Relaxed structures from a DFT study of a free-standing (101) film of 5 cation layers cut from tetragonal (P42/nmc) ZrO2; indexed on a 3.6 × 3.6 × 5.2 Å cell, with 2 × (O replaced by NH) on each face per 45 Å² cell

They can include metastable forms, forms that only their symmetry keeps from distorting, and reference structures, such as a clean host or a free molecule. Many lattices were held, and may come from another functional. Learned potentials proposed many of the starting structures, and made any amorphous part.

A film (4 H, 4 N, 36 O and 20 Zr atoms), relaxed in r2SCAN+rVV10:
64
Lattice="7.1895 0 0 3.5947 6.3247 0 0 0 29.9" pbc="T T F"
H 3.595 0.184 7.018
H 7.19 0.184 7.018
N 3.595 0.271 8.036
N 7.19 0.271 8.036
O 5.393 3.712 8.397
O 8.988 3.712 8.396
Zr 1.798 1.428 9.118
Zr 5.393 1.428 9.118
Zr 3.596 4.63 9.05
Zr 7.191 4.63 9.05
O 3.595 2.309 9.73
O 7.19 2.309 9.73
O 5.392 5.873 9.954
O 8.987 5.873 9.954
O 3.596 4.466 11.119
O 7.191 4.466 11.119
O 1.798 1.669 11.393
O 5.393 1.669 11.393
Zr 3.595 2.564 11.972
Zr 7.19 2.564 11.972
Zr 5.392 5.705 12.029
Zr 8.987 5.705 12.029
O 3.595 0.25 12.609
O 7.19 0.25 12.609
O 5.393 3.808 12.871
O 8.988 3.808 12.871
O 3.596 2.379 14.068
O 7.191 2.379 14.068
O 5.393 5.951 14.357
O 8.987 5.951 14.357
Zr 3.595 0.502 14.943
Zr 7.19 0.502 14.943
Zr 5.392 3.634 14.957
Zr 8.987 3.634 14.957
O 3.595 4.51 15.542
O 7.19 4.51 15.542
O 1.798 1.757 15.832
O 5.393 1.757 15.832
O 3.596 0.329 17.029
O 7.191 0.329 17.029
O 5.392 3.887 17.291
O 8.987 3.887 17.291
Zr 1.797 1.572 17.927
Zr 5.391 1.572 17.927
Zr 3.594 4.756 17.871
Zr 7.189 4.756 17.871
O 3.594 2.468 18.507
O 7.189 2.468 18.507
O 5.393 5.996 18.78
O 8.988 5.996 18.781
O 3.597 4.589 19.946
O 7.191 4.589 19.946
O 1.797 1.828 20.17
O 5.392 1.828 20.17
Zr 3.594 2.709 20.781
Zr 7.189 2.709 20.781
Zr 5.391 5.832 20.85
Zr 8.986 5.832 20.85
O 3.594 0.425 21.503
O 7.189 0.425 21.504
N 5.393 3.866 21.863
N 8.988 3.866 21.863
H 5.395 3.952 22.882
H 8.99 3.952 22.882

A film (4 H, 4 N, 36 O and 20 Zr atoms), relaxed in r2SCAN+rVV10:
64
Lattice="7.1895 0 0 3.5947 6.3247 0 0 0 29.9" pbc="T T F"
H 3.593 0.182 7.02
H 7.191 0.182 7.022
N 3.593 0.269 8.039
N 7.189 0.268 8.041
O 5.39 3.709 8.402
O 8.986 3.709 8.401
Zr 1.795 1.425 9.122
Zr 5.39 1.427 9.123
Zr 3.594 4.627 9.053
Zr 7.19 4.628 9.055
O 3.593 2.304 9.736
O 7.188 2.307 9.733
O 5.393 5.87 9.959
O 8.984 5.871 9.957
O 3.592 4.464 11.121
O 7.195 4.464 11.126
O 1.794 1.665 11.398
O 5.391 1.665 11.398
Zr 3.592 2.562 11.976
Zr 7.187 2.562 11.98
Zr 5.389 5.707 12.034
Zr 8.982 5.7 12.031
O 7.184 0.243 12.617
O 3.592 0.25 12.615
O 5.391 3.808 12.868
O 8.992 3.805 12.88
O 3.605 2.379 14.074
O 7.193 2.376 14.07
O 8.977 5.939 14.363
O 5.391 5.951 14.364
Zr 7.178 0.495 14.947
Zr 3.594 0.5 14.953
Zr 5.372 3.628 14.952
Zr 8.981 3.643 14.971
O 3.592 4.517 15.548
O 7.168 4.501 15.555
O 1.811 1.754 15.832
O 5.401 1.75 15.827
O 3.678 0.318 17.047
O 7.156 0.329 17.037
O 5.36 3.83 17.284
O 8.983 3.934 17.303
Zr 1.744 1.545 17.924
Zr 5.374 1.575 17.919
Zr 3.6 4.747 17.924
Zr 7.142 4.727 17.86
O 3.548 2.462 18.507
O 7.167 2.51 18.463
O 5.398 5.944 18.651
O 9.098 6.023 18.892
O 7.12 4.632 19.946
O 3.828 4.535 20.036
N 1.705 1.652 20.15
O 5.375 1.975 20.246
Zr 3.388 2.559 20.691
Zr 7.211 2.722 20.731
Zr 5.365 5.921 20.756
Zr 9.005 5.816 20.914
O 3.645 0.465 21.528
O 7.124 0.356 21.593
O 9.039 3.852 21.622
N 5.926 4.098 22.235
H 5.226 3.712 22.87
H 6.597 4.52 22.88

A film (4 H, 4 N, 36 O and 20 Zr atoms), relaxed in r2SCAN+rVV10:
64
Lattice="7.1895 0 0 3.5947 6.3247 0 0 0 29.9" pbc="T T F"
H 3.626 0.312 7.012
H 9.033 3.762 7.157
N 3.602 0.357 8.033
N 9.035 3.697 8.179
O 7.179 0.281 8.301
O 5.342 3.734 8.394
Zr 3.615 4.696 9.033
Zr 1.804 1.471 9.131
Zr 7.152 4.647 9.099
Zr 5.373 1.429 9.156
O 7.193 2.439 9.685
O 3.583 2.296 9.831
O 8.865 5.846 9.964
O 5.508 5.879 9.961
O 3.594 4.515 11.093
O 7.177 4.463 11.206
O 1.751 1.666 11.395
O 5.429 1.658 11.378
Zr 3.589 2.586 11.992
Zr 7.184 2.567 11.987
Zr 5.393 5.714 12.033
Zr 8.98 5.709 12.04
O 3.593 0.303 12.594
O 7.183 0.23 12.658
O 5.322 3.8 12.877
O 9.046 3.803 12.876
O 3.588 2.374 14.111
O 7.187 2.399 14.062
O 5.407 5.944 14.361
O 8.963 5.943 14.366
Zr 7.185 0.5 14.946
Zr 3.589 0.5 14.954
Zr 5.383 3.633 14.967
Zr 8.988 3.632 14.971
O 3.592 4.529 15.541
O 7.184 4.494 15.567
O 1.764 1.75 15.84
O 5.419 1.751 15.838
O 3.593 0.332 17.032
O 7.187 0.32 17.046
O 5.38 3.879 17.298
O 8.992 3.881 17.294
Zr 1.791 1.567 17.935
Zr 5.392 1.567 17.934
Zr 3.592 4.754 17.881
Zr 7.186 4.751 17.874
O 3.591 2.457 18.522
O 7.187 2.471 18.509
O 5.4 5.989 18.785
O 8.976 5.989 18.786
O 3.595 4.585 19.951
O 7.188 4.581 19.953
O 1.79 1.819 20.177
O 5.395 1.82 20.176
Zr 3.593 2.7 20.785
Zr 7.187 2.708 20.791
Zr 5.389 5.827 20.855
Zr 8.985 5.827 20.855
O 3.593 0.422 21.507
O 7.187 0.414 21.513
N 5.39 3.858 21.869
N 8.988 3.859 21.869
H 5.383 3.944 22.888
H 8.996 3.945 22.888
